Relaxed structures from a DFT study of an adlayer of SiH3 on Si-terminated tetragonal WSi2(112)

They can include metastable forms and reference structures, such as a clean host or a free molecule. Learned potentials proposed many of the starting structures, and made any amorphous part.

A slab (H15Si65W24), relaxed in rev-vdW-DF2 with the first 48 atoms held:
104
Lattice="12.8777 0 0 -3.2607 9.6582 0 0 0 25" pbc="T T F"
Si 3.079 3.092 6
Si 9.518 3.092 6
Si -0.154 6.311 6
Si 6.285 6.311 6
Si 3.051 9.531 6
Si 9.49 9.531 6
Si 5.51 2.3 6.67
Si 11.949 2.3 6.67
Si 2.276 5.519 6.67
Si 8.715 5.519 6.67
Si -0.957 8.739 6.67
Si 5.482 8.739 6.67
W 1.479 1.485 7.322
W 7.918 1.485 7.322
W 4.685 4.705 7.322
W 11.124 4.705 7.322
W 1.451 7.924 7.322
W 7.89 7.924 7.322
Si 3.887 0.671 7.973
Si 10.326 0.671 7.973
Si 0.654 3.89 7.973
Si 7.093 3.89 7.973
Si 3.86 7.109 7.973
Si 10.299 7.109 7.973
Si 3.085 3.098 8.643
Si 9.524 3.098 8.643
Si -0.148 6.317 8.643
Si 6.29 6.317 8.643
Si 3.057 9.537 8.643
Si 9.496 9.537 8.643
W 5.493 2.283 9.294
W 11.932 2.283 9.294
W 2.26 5.503 9.294
W 8.699 5.503 9.294
W -0.973 8.722 9.294
W 5.465 8.722 9.294
Si 1.462 1.468 9.946
Si 7.901 1.468 9.946
Si 4.668 4.688 9.946
Si 11.107 4.688 9.946
Si 1.435 7.907 9.946
Si 7.874 7.907 9.946
Si 3.893 0.676 10.616
Si 10.332 0.676 10.616
Si 0.66 3.896 10.616
Si 7.099 3.896 10.616
Si 3.866 7.115 10.616
Si 10.304 7.115 10.616
W 3.078 3.103 11.265
W 9.525 3.096 11.254
W -0.145 6.314 11.269
W 6.292 6.322 11.268
W 3.062 9.537 11.266
W 9.494 9.537 11.257
Si 5.51 2.296 11.89
Si 11.947 2.299 11.878
Si 2.269 5.515 11.892
Si 8.71 5.518 11.889
Si -0.959 8.74 11.889
Si 5.482 8.737 11.89
Si 1.467 1.453 12.775
Si 7.894 1.462 12.791
Si 4.665 4.687 12.781
Si 11.092 4.691 12.776
Si 1.437 7.906 12.781
Si 7.866 7.905 12.794
W 3.911 0.691 13.138
W 7.108 3.905 13.138
W 3.876 7.124 13.142
W 10.314 7.128 13.138
W 10.355 0.7 13.164
W 0.674 3.913 13.181
Si 3.06 3.061 13.878
Si 9.468 3.075 13.864
Si -0.186 6.295 13.886
Si 6.26 6.274 13.893
Si 3.017 9.501 13.888
Si 9.487 9.472 13.87
Si 12 2.305 14.357
Si 5.51 2.38 14.508
Si 8.799 5.506 14.501
Si 2.341 5.551 14.516
Si -0.878 8.75 14.498
Si 5.5 8.772 14.487
Si 9.095 5.222 16.825
Si 5.713 8.943 16.826
Si -1.096 8.98 16.834
Si 5.36 2.38 16.868
Si 2.265 5.553 16.872
H 1.566 0.672 17.084
H 10.572 5.186 17.073
H 8.813 0.723 17.206
H 7.101 8.511 17.184
H 3.939 2.173 17.29
H 8.5 3.926 17.278
H 1.819 6.907 17.33
H 6.197 1.28 17.441
H 5.839 3.686 17.414
H 1.322 4.517 17.398
H 3.637 5.301 17.413
H -1.986 7.935 17.426
H 0.243 8.921 17.497
H 8.499 6.343 17.613
H 4.723 8.113 17.581

A slab (H15Si65W24), relaxed in rev-vdW-DF2 with the first 48 atoms held:
104
Lattice="12.8777 0 0 -3.2607 9.6582 0 0 0 25" pbc="T T F"
Si 3.079 3.092 6
Si 9.518 3.092 6
Si -0.154 6.311 6
Si 6.285 6.311 6
Si 3.051 9.531 6
Si 9.49 9.531 6
Si 5.51 2.3 6.67
Si 11.949 2.3 6.67
Si 2.276 5.519 6.67
Si 8.715 5.519 6.67
Si -0.957 8.739 6.67
Si 5.482 8.739 6.67
W 1.479 1.485 7.322
W 7.918 1.485 7.322
W 4.685 4.705 7.322
W 11.124 4.705 7.322
W 1.451 7.924 7.322
W 7.89 7.924 7.322
Si 3.887 0.671 7.973
Si 10.326 0.671 7.973
Si 0.654 3.89 7.973
Si 7.093 3.89 7.973
Si 3.86 7.109 7.973
Si 10.299 7.109 7.973
Si 3.085 3.098 8.643
Si 9.524 3.098 8.643
Si -0.148 6.317 8.643
Si 6.29 6.317 8.643
Si 3.057 9.537 8.643
Si 9.496 9.537 8.643
W 5.493 2.283 9.294
W 11.932 2.283 9.294
W 2.26 5.503 9.294
W 8.699 5.503 9.294
W -0.973 8.722 9.294
W 5.465 8.722 9.294
Si 1.462 1.468 9.946
Si 7.901 1.468 9.946
Si 4.668 4.688 9.946
Si 11.107 4.688 9.946
Si 1.435 7.907 9.946
Si 7.874 7.907 9.946
Si 3.893 0.676 10.616
Si 10.332 0.676 10.616
Si 0.66 3.896 10.616
Si 7.099 3.896 10.616
Si 3.866 7.115 10.616
Si 10.304 7.115 10.616
W 3.083 3.098 11.26
W 9.528 3.099 11.264
W -0.147 6.315 11.259
W 6.284 6.322 11.264
W 3.06 9.532 11.265
W 9.497 9.542 11.267
Si 5.508 2.301 11.886
Si 11.947 2.297 11.894
Si 2.275 5.518 11.88
Si 8.714 5.517 11.885
Si -0.961 8.737 11.886
Si 5.474 8.736 11.894
Si 1.457 1.466 12.795
Si 7.899 1.466 12.783
Si 4.673 4.674 12.776
Si 11.101 4.685 12.787
Si 1.419 7.91 12.78
Si 7.871 7.905 12.776
W 3.905 0.689 13.134
W 10.341 0.686 13.146
W 7.117 3.911 13.136
W 10.311 7.127 13.135
W 0.68 3.916 13.172
W 3.882 7.133 13.181
Si 3.081 3.033 13.877
Si 9.483 3.062 13.882
Si -0.208 6.303 13.874
Si 6.269 6.278 13.875
Si 3.023 9.506 13.879
Si 9.458 9.498 13.889
Si 2.324 5.533 14.356
Si 5.607 2.282 14.49
Si 11.944 2.361 14.505
Si 8.736 5.574 14.496
Si 5.587 8.735 14.527
Si -0.927 8.773 14.489
Si 5.606 2.486 16.836
Si 8.768 5.742 16.846
Si -0.669 8.726 16.829
Si 11.859 2.357 16.869
Si 5.377 8.543 16.878
H 0.768 8.404 17.105
H 5.11 3.859 17.169
H 8.578 7.186 17.192
H 7.013 2.349 17.325
H 10.435 2.328 17.33
H 10.109 5.306 17.344
H 5.305 7.096 17.256
H 4.112 9.214 17.313
H 2.285 0.418 17.395
H -0.32 1.143 17.396
H -0.35 3.577 17.419
H 4.748 1.473 17.52
H 7.706 4.934 17.519
H -1.536 7.705 17.49
H 6.528 9.179 17.59

A slab (H15Si65W24), relaxed in rev-vdW-DF2 with the first 48 atoms held:
104
Lattice="12.8777 0 0 -3.2607 9.6582 0 0 0 25" pbc="T T F"
Si 3.079 3.092 6
Si 9.518 3.092 6
Si -0.154 6.311 6
Si 6.285 6.311 6
Si 3.051 9.531 6
Si 9.49 9.531 6
Si 5.51 2.3 6.67
Si 11.949 2.3 6.67
Si 2.276 5.519 6.67
Si 8.715 5.519 6.67
Si -0.957 8.739 6.67
Si 5.482 8.739 6.67
W 1.479 1.485 7.322
W 7.918 1.485 7.322
W 4.685 4.705 7.322
W 11.124 4.705 7.322
W 1.451 7.924 7.322
W 7.89 7.924 7.322
Si 3.887 0.671 7.973
Si 10.326 0.671 7.973
Si 0.654 3.89 7.973
Si 7.093 3.89 7.973
Si 3.86 7.109 7.973
Si 10.299 7.109 7.973
Si 3.085 3.098 8.643
Si 9.524 3.098 8.643
Si -0.148 6.317 8.643
Si 6.29 6.317 8.643
Si 3.057 9.537 8.643
Si 9.496 9.537 8.643
W 5.493 2.283 9.294
W 11.932 2.283 9.294
W 2.26 5.503 9.294
W 8.699 5.503 9.294
W -0.973 8.722 9.294
W 5.465 8.722 9.294
Si 1.462 1.468 9.946
Si 7.901 1.468 9.946
Si 4.668 4.688 9.946
Si 11.107 4.688 9.946
Si 1.435 7.907 9.946
Si 7.874 7.907 9.946
Si 3.893 0.676 10.616
Si 10.332 0.676 10.616
Si 0.66 3.896 10.616
Si 7.099 3.896 10.616
Si 3.866 7.115 10.616
Si 10.304 7.115 10.616
W 3.078 3.103 11.265
W 9.525 3.096 11.254
W -0.145 6.314 11.269
W 6.292 6.322 11.268
W 3.062 9.537 11.266
W 9.494 9.537 11.256
Si 5.51 2.296 11.89
Si 11.947 2.299 11.878
Si 2.27 5.515 11.891
Si 8.71 5.518 11.89
Si -0.959 8.74 11.889
Si 5.481 8.737 11.889
Si 1.467 1.454 12.774
Si 7.893 1.462 12.793
Si 4.664 4.687 12.783
Si 11.093 4.691 12.774
Si 1.436 7.906 12.781
Si 7.865 7.905 12.794
W 3.91 0.69 13.139
W 7.108 3.906 13.137
W 3.876 7.124 13.142
W 10.315 7.128 13.138
W 10.355 0.7 13.164
W 0.674 3.913 13.181
Si 3.059 3.063 13.878
Si 9.467 3.076 13.863
Si -0.187 6.298 13.886
Si 6.259 6.275 13.893
Si 3.015 9.503 13.889
Si 9.485 9.473 13.869
Si 11.996 2.309 14.357
Si 5.503 2.387 14.508
Si 8.797 5.509 14.502
Si 2.323 5.569 14.514
Si -0.893 8.765 14.5
Si 5.5 8.771 14.486
Si 9.083 5.219 16.826
Si 5.732 8.938 16.824
Si -1.126 8.993 16.835
Si 5.372 2.393 16.869
Si 2.253 5.579 16.871
H 1.58 0.703 17.085
H 10.559 5.203 17.087
H 8.822 0.715 17.209
H 7.128 8.519 17.164
H 3.964 2.141 17.307
H 8.503 3.913 17.268
H 1.883 6.956 17.325
H 6.254 1.329 17.44
H 5.811 3.72 17.4
H 1.259 4.596 17.403
H 3.612 5.257 17.407
H -2.061 7.977 17.408
H 0.202 8.883 17.515
H 8.465 6.328 17.615
H 4.761 8.094 17.588

A slab (H15Si65W24), relaxed in rev-vdW-DF2 with the first 48 atoms held:
104
Lattice="12.8777 0 0 -3.2607 9.6582 0 0 0 25" pbc="T T F"
Si 3.079 3.092 6
Si 9.518 3.092 6
Si -0.154 6.311 6
Si 6.285 6.311 6
Si 3.051 9.531 6
Si 9.49 9.531 6
Si 5.51 2.3 6.67
Si 11.949 2.3 6.67
Si 2.276 5.519 6.67
Si 8.715 5.519 6.67
Si -0.957 8.739 6.67
Si 5.482 8.739 6.67
W 1.479 1.485 7.322
W 7.918 1.485 7.322
W 4.685 4.705 7.322
W 11.124 4.705 7.322
W 1.451 7.924 7.322
W 7.89 7.924 7.322
Si 3.887 0.671 7.973
Si 10.326 0.671 7.973
Si 0.654 3.89 7.973
Si 7.093 3.89 7.973
Si 3.86 7.109 7.973
Si 10.299 7.109 7.973
Si 3.085 3.098 8.643
Si 9.524 3.098 8.643
Si -0.148 6.317 8.643
Si 6.29 6.317 8.643
Si 3.057 9.537 8.643
Si 9.496 9.537 8.643
W 5.493 2.283 9.294
W 11.932 2.283 9.294
W 2.26 5.503 9.294
W 8.699 5.503 9.294
W -0.973 8.722 9.294
W 5.465 8.722 9.294
Si 1.462 1.468 9.946
Si 7.901 1.468 9.946
Si 4.668 4.688 9.946
Si 11.107 4.688 9.946
Si 1.435 7.907 9.946
Si 7.874 7.907 9.946
Si 3.893 0.676 10.616
Si 10.332 0.676 10.616
Si 0.66 3.896 10.616
Si 7.099 3.896 10.616
Si 3.866 7.115 10.616
Si 10.304 7.115 10.616
W 3.083 3.098 11.257
W 9.528 3.099 11.266
W -0.147 6.316 11.254
W 6.283 6.322 11.265
W 3.06 9.533 11.269
W 9.498 9.541 11.268
Si 5.507 2.301 11.889
Si 11.948 2.299 11.89
Si 2.275 5.519 11.878
Si 8.716 5.516 11.89
Si -0.962 8.738 11.89
Si 5.475 8.735 11.891
Si 1.454 1.466 12.794
Si 7.903 1.467 12.781
Si 4.672 4.673 12.774
Si 11.099 4.681 12.792
Si 1.42 7.911 12.775
Si 7.87 7.906 12.783
W 3.903 0.69 13.138
W 10.342 0.685 13.142
W 7.116 3.91 13.138
W 10.313 7.125 13.137
W 0.683 3.92 13.164
W 3.879 7.132 13.181
Si 3.075 3.034 13.869
Si 9.482 3.064 13.888
Si -0.205 6.296 13.864
Si 6.265 6.282 13.877
Si 3.019 9.516 13.886
Si 9.464 9.494 13.893
Si 2.325 5.528 14.357
Si 5.579 2.321 14.499
Si 11.964 2.335 14.487
Si 8.711 5.604 14.509
Si -0.875 8.728 14.501
Si 5.537 8.78 14.514
Si -0.696 2.507 16.825
Si 5.356 2.557 16.834
Si -0.583 8.443 16.825
Si 8.573 5.616 16.869
Si 5.466 8.784 16.871
H 4.779 3.918 17.079
H 0.893 8.419 17.079
H 0.691 2.071 17.18
H -0.852 3.945 17.205
H 8.299 0.486 17.327
H 7.16 5.388 17.302
H -1.17 7.142 17.275
H 4.444 1.53 17.423
H 9.436 4.538 17.445
H 9.032 6.937 17.399
H 4.513 7.76 17.401
H 6.836 8.517 17.408
H 6.691 2.476 17.503
H 11.191 1.679 17.584
H -1.191 9.559 17.612

A slab (H18Si66W24), relaxed in rev-vdW-DF2 with the first 48 atoms held:
108
Lattice="12.8777 0 0 -3.2607 9.6582 0 0 0 25" pbc="T T F"
Si 3.079 3.092 6
Si 9.518 3.092 6
Si -0.154 6.311 6
Si 6.285 6.311 6
Si 3.051 9.531 6
Si 9.49 9.531 6
Si 5.51 2.3 6.67
Si 11.949 2.3 6.67
Si 2.276 5.519 6.67
Si 8.715 5.519 6.67
Si -0.957 8.739 6.67
Si 5.482 8.739 6.67
W 1.479 1.485 7.322
W 7.918 1.485 7.322
W 4.685 4.705 7.322
W 11.124 4.705 7.322
W 1.451 7.924 7.322
W 7.89 7.924 7.322
Si 3.887 0.671 7.973
Si 10.326 0.671 7.973
Si 0.654 3.89 7.973
Si 7.093 3.89 7.973
Si 3.86 7.109 7.973
Si 10.299 7.109 7.973
Si 3.085 3.098 8.643
Si 9.524 3.098 8.643
Si -0.148 6.317 8.643
Si 6.29 6.317 8.643
Si 3.057 9.537 8.643
Si 9.496 9.537 8.643
W 5.493 2.283 9.294
W 11.932 2.283 9.294
W 2.26 5.503 9.294
W 8.699 5.503 9.294
W -0.973 8.722 9.294
W 5.465 8.722 9.294
Si 1.462 1.468 9.946
Si 7.901 1.468 9.946
Si 4.668 4.688 9.946
Si 11.107 4.688 9.946
Si 1.435 7.907 9.946
Si 7.874 7.907 9.946
Si 3.893 0.676 10.616
Si 10.332 0.676 10.616
Si 0.66 3.896 10.616
Si 7.099 3.896 10.616
Si 3.866 7.115 10.616
Si 10.304 7.115 10.616
W 3.087 3.1 11.261
W 9.526 3.101 11.261
W -0.147 6.32 11.262
W 6.293 6.32 11.261
W 3.06 9.54 11.261
W 9.498 9.539 11.261
Si 5.507 2.299 11.897
Si 11.947 2.299 11.888
Si 2.276 5.518 11.888
Si 8.714 5.517 11.897
Si -0.959 8.737 11.897
Si 5.481 8.738 11.887
Si 1.456 1.467 12.789
Si 7.899 1.464 12.785
Si 4.662 4.686 12.79
Si 11.103 4.684 12.79
Si 1.432 7.903 12.787
Si 7.868 7.906 12.785
W 3.906 0.688 13.145
W 10.345 0.69 13.138
W 0.673 3.909 13.138
W 7.111 3.908 13.146
W 3.88 7.129 13.138
W 10.316 7.128 13.146
Si 3.051 3.06 13.878
Si 9.485 3.063 13.878
Si -0.186 6.283 13.878
Si 6.255 6.28 13.876
Si 3.021 9.499 13.875
Si 9.459 9.501 13.876
Si 5.565 2.321 14.518
Si 11.972 2.339 14.492
Si 2.307 5.551 14.491
Si 8.741 5.571 14.518
Si -0.928 8.786 14.518
Si 5.515 8.768 14.492
Si -0.736 2.519 16.835
Si 2.471 5.737 16.835
Si 5.683 8.943 16.836
Si 5.419 2.117 16.876
Si 8.546 5.406 16.875
Si -1.132 8.634 16.876
H 8.634 0.702 17.204
H 0.682 2.211 17.207
H -1.023 3.943 17.197
H 3.89 5.443 17.21
H 2.167 7.158 17.193
H 7.105 8.654 17.204
H 5.612 0.681 17.252
H 4.06 2.551 17.328
H 8.956 4.032 17.305
H 7.116 5.621 17.265
H -0.779 7.246 17.313
H -2.553 8.91 17.259
H 11.224 1.62 17.598
H 6.449 2.941 17.577
H 1.561 4.829 17.596
H 9.397 6.407 17.585
H 4.781 8.026 17.595
H -0.246 9.605 17.585

A slab (H18Si66W24), relaxed in rev-vdW-DF2 with the first 48 atoms held:
108
Lattice="12.8777 0 0 -3.2607 9.6582 0 0 0 25" pbc="T T F"
Si 3.079 3.092 6
Si 9.518 3.092 6
Si -0.154 6.311 6
Si 6.285 6.311 6
Si 3.051 9.531 6
Si 9.49 9.531 6
Si 5.51 2.3 6.67
Si 11.949 2.3 6.67
Si 2.276 5.519 6.67
Si 8.715 5.519 6.67
Si -0.957 8.739 6.67
Si 5.482 8.739 6.67
W 1.479 1.485 7.322
W 7.918 1.485 7.322
W 4.685 4.705 7.322
W 11.124 4.705 7.322
W 1.451 7.924 7.322
W 7.89 7.924 7.322
Si 3.887 0.671 7.973
Si 10.326 0.671 7.973
Si 0.654 3.89 7.973
Si 7.093 3.89 7.973
Si 3.86 7.109 7.973
Si 10.299 7.109 7.973
Si 3.085 3.098 8.643
Si 9.524 3.098 8.643
Si -0.148 6.317 8.643
Si 6.29 6.317 8.643
Si 3.057 9.537 8.643
Si 9.496 9.537 8.643
W 5.493 2.283 9.294
W 11.932 2.283 9.294
W 2.26 5.503 9.294
W 8.699 5.503 9.294
W -0.973 8.722 9.294
W 5.465 8.722 9.294
Si 1.462 1.468 9.946
Si 7.901 1.468 9.946
Si 4.668 4.688 9.946
Si 11.107 4.688 9.946
Si 1.435 7.907 9.946
Si 7.874 7.907 9.946
Si 3.893 0.676 10.616
Si 10.332 0.676 10.616
Si 0.66 3.896 10.616
Si 7.099 3.896 10.616
Si 3.866 7.115 10.616
Si 10.304 7.115 10.616
W 3.092 3.098 11.268
W 9.508 3.105 11.282
W -0.153 6.318 11.266
W 6.295 6.299 11.267
W 3.058 9.543 11.269
W 9.499 9.532 11.265
Si 5.508 2.291 11.907
Si 11.95 2.286 11.893
Si 2.272 5.514 11.887
Si 8.689 5.532 11.893
Si -0.964 8.735 11.897
Si 5.48 8.742 11.889
Si 11.154 4.693 12.659
Si 1.464 1.457 12.763
Si 7.899 1.461 12.792
Si 4.653 4.691 12.773
Si 1.426 7.898 12.781
Si 7.875 7.905 12.791
W 3.896 0.677 13.136
W 10.349 0.688 13.139
W 0.671 3.907 13.14
W 3.868 7.125 13.133
W 10.333 7.134 13.155
W 7.105 3.921 13.275
Si 9.555 3.003 13.878
Si 3.032 3.062 13.878
Si -0.18 6.26 13.889
Si 6.231 6.318 13.856
Si 3.028 9.487 13.882
Si 9.477 9.478 13.885
Si 9.113 5.329 14.412
Si -0.727 2.196 14.509
Si 5.429 2.328 14.53
Si 2.292 5.575 14.493
Si -0.817 8.705 14.53
Si 5.58 8.706 14.503
Si 7.278 4.097 15.772
H 8.617 5.162 16.002
H 7.916 3.031 16.622
H 6.362 4.906 16.64
Si 2.335 5.662 16.849
Si 5.783 8.633 16.85
H 3.557 1.724 16.943
Si 5.046 1.863 16.85
Si 12.029 2.432 16.852
Si -1.109 8.437 16.864
H 5.681 0.541 17.149
H 11.437 3.781 17.132
H -1.726 7.096 17.116
H 7.235 8.426 17.155
H 3.574 4.984 17.346
H 2.376 7.097 17.268
H 0.532 2.391 17.424
H -2.037 9.493 17.377
H 8.605 0.273 17.45
H 11.192 1.385 17.512
H 1.138 5.011 17.464
H 4.999 7.517 17.46
H 0.178 8.529 17.62
H 5.484 2.845 17.889

A slab (H18Si66W24), relaxed in rev-vdW-DF2 with the first 48 atoms held:
108
Lattice="12.8777 0 0 -3.2607 9.6582 0 0 0 25" pbc="T T F"
Si 3.079 3.092 6
Si 9.518 3.092 6
Si -0.154 6.311 6
Si 6.285 6.311 6
Si 3.051 9.531 6
Si 9.49 9.531 6
Si 5.51 2.3 6.67
Si 11.949 2.3 6.67
Si 2.276 5.519 6.67
Si 8.715 5.519 6.67
Si -0.957 8.739 6.67
Si 5.482 8.739 6.67
W 1.479 1.485 7.322
W 7.918 1.485 7.322
W 4.685 4.705 7.322
W 11.124 4.705 7.322
W 1.451 7.924 7.322
W 7.89 7.924 7.322
Si 3.887 0.671 7.973
Si 10.326 0.671 7.973
Si 0.654 3.89 7.973
Si 7.093 3.89 7.973
Si 3.86 7.109 7.973
Si 10.299 7.109 7.973
Si 3.085 3.098 8.643
Si 9.524 3.098 8.643
Si -0.148 6.317 8.643
Si 6.29 6.317 8.643
Si 3.057 9.537 8.643
Si 9.496 9.537 8.643
W 5.493 2.283 9.294
W 11.932 2.283 9.294
W 2.26 5.503 9.294
W 8.699 5.503 9.294
W -0.973 8.722 9.294
W 5.465 8.722 9.294
Si 1.462 1.468 9.946
Si 7.901 1.468 9.946
Si 4.668 4.688 9.946
Si 11.107 4.688 9.946
Si 1.435 7.907 9.946
Si 7.874 7.907 9.946
Si 3.893 0.676 10.616
Si 10.332 0.676 10.616
Si 0.66 3.896 10.616
Si 7.099 3.896 10.616
Si 3.866 7.115 10.616
Si 10.304 7.115 10.616
W 3.087 3.1 11.261
W 9.526 3.101 11.261
W -0.146 6.32 11.262
W 6.293 6.32 11.261
W 3.059 9.54 11.261
W 9.498 9.54 11.261
Si 5.507 2.299 11.897
Si 11.947 2.3 11.887
Si 2.276 5.519 11.888
Si 8.713 5.518 11.897
Si -0.958 8.737 11.897
Si 5.481 8.738 11.887
Si 1.457 1.468 12.787
Si 7.899 1.464 12.786
Si 4.662 4.687 12.79
Si 11.104 4.684 12.788
Si 1.432 7.903 12.789
Si 7.868 7.906 12.786
W 3.905 0.688 13.145
W 10.346 0.691 13.138
W 0.674 3.91 13.138
W 7.111 3.908 13.146
W 3.88 7.13 13.137
W 10.316 7.128 13.146
Si 3.05 3.062 13.878
Si 9.486 3.064 13.876
Si -0.186 6.284 13.879
Si 6.256 6.28 13.877
Si 3.021 9.501 13.876
Si 9.459 9.502 13.875
Si 5.556 2.33 14.518
Si 11.97 2.342 14.491
Si 2.302 5.556 14.491
Si 8.752 5.56 14.518
Si -0.936 8.796 14.518
Si 5.515 8.769 14.491
Si -0.742 2.536 16.834
Si 2.479 5.745 16.834
Si 5.69 8.953 16.834
Si 5.394 2.147 16.876
Si 8.59 5.379 16.877
Si -1.142 8.663 16.876
H 8.635 0.713 17.197
H 0.673 2.225 17.213
H -1.024 3.965 17.182
H 3.9 5.45 17.201
H 2.18 7.168 17.19
H 7.115 8.674 17.199
H 5.628 0.723 17.273
H 4.017 2.544 17.308
H 8.899 3.971 17.28
H 7.191 5.702 17.301
H -0.731 7.298 17.333
H -2.574 8.882 17.253
H 2.961 0.022 17.572
H 11.212 1.649 17.603
H 6.388 3.013 17.578
H 1.572 4.842 17.604
H 9.533 6.299 17.579
H 4.795 8.035 17.602

A slab (H18Si66W24), relaxed in rev-vdW-DF2 with the first 48 atoms held:
108
Lattice="12.8777 0 0 -3.2607 9.6582 0 0 0 25" pbc="T T F"
Si 3.079 3.092 6
Si 9.518 3.092 6
Si -0.154 6.311 6
Si 6.285 6.311 6
Si 3.051 9.531 6
Si 9.49 9.531 6
Si 5.51 2.3 6.67
Si 11.949 2.3 6.67
Si 2.276 5.519 6.67
Si 8.715 5.519 6.67
Si -0.957 8.739 6.67
Si 5.482 8.739 6.67
W 1.479 1.485 7.322
W 7.918 1.485 7.322
W 4.685 4.705 7.322
W 11.124 4.705 7.322
W 1.451 7.924 7.322
W 7.89 7.924 7.322
Si 3.887 0.671 7.973
Si 10.326 0.671 7.973
Si 0.654 3.89 7.973
Si 7.093 3.89 7.973
Si 3.86 7.109 7.973
Si 10.299 7.109 7.973
Si 3.085 3.098 8.643
Si 9.524 3.098 8.643
Si -0.148 6.317 8.643
Si 6.29 6.317 8.643
Si 3.057 9.537 8.643
Si 9.496 9.537 8.643
W 5.493 2.283 9.294
W 11.932 2.283 9.294
W 2.26 5.503 9.294
W 8.699 5.503 9.294
W -0.973 8.722 9.294
W 5.465 8.722 9.294
Si 1.462 1.468 9.946
Si 7.901 1.468 9.946
Si 4.668 4.688 9.946
Si 11.107 4.688 9.946
Si 1.435 7.907 9.946
Si 7.874 7.907 9.946
Si 3.893 0.676 10.616
Si 10.332 0.676 10.616
Si 0.66 3.896 10.616
Si 7.099 3.896 10.616
Si 3.866 7.115 10.616
Si 10.304 7.115 10.616
W 3.087 3.101 11.261
W 9.526 3.101 11.261
W -0.146 6.32 11.261
W 6.293 6.32 11.261
W 3.059 9.54 11.262
W 9.499 9.539 11.261
Si 5.508 2.298 11.897
Si 11.948 2.299 11.887
Si 2.276 5.519 11.887
Si 8.713 5.519 11.897
Si -0.959 8.737 11.896
Si 5.481 8.738 11.888
Si 1.457 1.467 12.786
Si 7.898 1.465 12.789
Si 4.663 4.687 12.788
Si 11.104 4.684 12.785
Si 1.432 7.904 12.788
Si 7.868 7.906 12.79
W 3.904 0.689 13.146
W 10.346 0.691 13.137
W 0.674 3.91 13.138
W 7.111 3.908 13.145
W 3.879 7.129 13.138
W 10.317 7.127 13.146
Si 3.048 3.063 13.875
Si 9.488 3.062 13.876
Si -0.186 6.282 13.876
Si 6.257 6.281 13.878
Si 3.019 9.504 13.879
Si 9.462 9.5 13.877
Si 11.984 2.328 14.491
Si 5.529 2.358 14.518
Si 8.766 5.545 14.518
Si 2.299 5.561 14.492
Si -0.918 8.777 14.518
Si 5.509 8.774 14.491
Si -0.724 2.516 16.834
Si 2.465 5.754 16.834
Si 5.689 8.964 16.833
Si 5.319 2.234 16.876
Si 8.605 5.363 16.877
Si -1.073 8.593 16.877
H 8.646 0.728 17.19
H 0.7 2.239 17.203
H 3.881 2.429 17.247
H -1.042 3.935 17.193
H 3.88 5.442 17.212
H 2.185 7.183 17.183
H 7.111 8.674 17.198
H 5.755 0.88 17.343
H 8.819 3.935 17.272
H 7.235 5.78 17.312
H -0.775 7.182 17.276
H -2.468 8.927 17.308
H 11.258 1.6 17.602
H 6.14 3.272 17.567
H 1.541 4.868 17.604
H 9.614 6.213 17.577
H 4.786 8.057 17.605
H -0.118 9.503 17.577

A slab (H21Si67W24), relaxed in rev-vdW-DF2 with the first 48 atoms held:
112
Lattice="12.8777 0 0 -3.2607 9.6582 0 0 0 25" pbc="T T F"
Si 3.079 3.092 6
Si 9.518 3.092 6
Si -0.154 6.311 6
Si 6.285 6.311 6
Si 3.051 9.531 6
Si 9.49 9.531 6
Si 5.51 2.3 6.67
Si 11.949 2.3 6.67
Si 2.276 5.519 6.67
Si 8.715 5.519 6.67
Si -0.957 8.739 6.67
Si 5.482 8.739 6.67
W 1.479 1.485 7.322
W 7.918 1.485 7.322
W 4.685 4.705 7.322
W 11.124 4.705 7.322
W 1.451 7.924 7.322
W 7.89 7.924 7.322
Si 3.887 0.671 7.973
Si 10.326 0.671 7.973
Si 0.654 3.89 7.973
Si 7.093 3.89 7.973
Si 3.86 7.109 7.973
Si 10.299 7.109 7.973
Si 3.085 3.098 8.643
Si 9.524 3.098 8.643
Si -0.148 6.317 8.643
Si 6.29 6.317 8.643
Si 3.057 9.537 8.643
Si 9.496 9.537 8.643
W 5.493 2.283 9.294
W 11.932 2.283 9.294
W 2.26 5.503 9.294
W 8.699 5.503 9.294
W -0.973 8.722 9.294
W 5.465 8.722 9.294
Si 1.462 1.468 9.946
Si 7.901 1.468 9.946
Si 4.668 4.688 9.946
Si 11.107 4.688 9.946
Si 1.435 7.907 9.946
Si 7.874 7.907 9.946
Si 3.893 0.676 10.616
Si 10.332 0.676 10.616
Si 0.66 3.896 10.616
Si 7.099 3.896 10.616
Si 3.866 7.115 10.616
Si 10.304 7.115 10.616
W 6.294 6.297 11.247
W 3.089 3.098 11.259
W 9.505 3.107 11.278
W -0.144 6.315 11.262
W 3.064 9.544 11.255
W 9.499 9.538 11.256
Si 5.504 2.305 11.917
Si 11.952 2.294 11.892
Si 2.274 5.515 11.895
Si 8.697 5.519 11.912
Si -0.951 8.737 11.89
Si 5.491 8.736 11.886
Si 1.461 1.457 12.79
Si 7.909 1.466 12.756
Si 4.651 4.673 12.759
Si 11.112 4.683 12.754
Si 1.426 7.894 12.778
Si 7.893 7.903 12.796
W 3.912 0.68 13.13
W 10.354 0.694 13.136
W 0.666 3.907 13.14
W 3.883 7.123 13.133
W 10.336 7.136 13.131
W 7.093 3.942 13.306
Si 6.251 6.337 13.806
Si 3.059 3.034 13.878
Si 9.517 2.997 13.906
Si -0.165 6.258 13.883
Si 3.046 9.427 13.853
Si 9.479 9.472 13.877
Si 5.742 2.044 14.539
Si 12.112 2.227 14.515
Si 9.124 5.335 14.514
Si 2.413 5.446 14.51
Si -0.826 8.699 14.509
Si 5.676 8.664 14.507
Si 6.393 4.508 15.797
H 4.913 4.389 16.043
H 6.675 5.91 16.309
Si 5.684 1.42 16.836
H 7.052 3.663 16.848
Si 9.611 5.385 16.831
H -1.776 5.555 16.842
Si 5.956 8.751 16.848
H 1.949 9.656 16.754
Si -0.583 2.068 16.869
Si 2.214 5.468 16.874
Si -0.946 8.811 16.872
H 7.324 8.215 17.122
H 0.763 5.452 17.24
H 9.195 0.532 17.251
H 2.506 0.577 17.28
H 12.146 0.647 17.304
H 0.776 2.554 17.256
H 2.844 6.702 17.433
H -2.275 8.345 17.365
H 7.031 1.403 17.479
H 2.87 4.264 17.469
H 8.991 6.568 17.495
H 0.125 7.976 17.496
H 11.268 2.894 17.568
H 9.259 4.146 17.585
H 4.943 7.988 17.639
H 4.734 2.195 17.69
